Relaxed point defects in TaSiCo (F-43m)

Each is one defect in a periodic cell, named by the atoms that it adds and removes. Nearby atoms may have rearranged, and its site needn't be the most stable one. Unless it was free, the lattice is the bulk crystal's, which may come from another functional.

One interstitial H atom (Co5HSi5Ta5, net moment 0.5 μB), relaxed in r2SCAN with the lattice free:
16
Lattice="-5.5764 0 0 -2.7882 -5.6295 2.815 5.5764 8.4441 2.8147" pbc="T T T"
Co -1.359 -1.427 1.408
Co -4.15 1.386 1.405
Co -1.361 4.189 1.404
Ta -5.543 -2.837 2.8
Ta -2.755 -0.027 2.812
Si 0.038 -0.027 2.812
Si -2.748 2.746 2.766
Ta 0.033 2.783 2.824
Si 0.044 5.583 2.812
Ta 2.842 5.64 2.779
Ta 0.053 8.379 2.845
Si -2.748 -2.8 2.858
Co -1.359 1.373 4.216
Co 1.468 4.195 4.219
H 3.018 4.195 4.219
Si 0.044 2.807 5.626
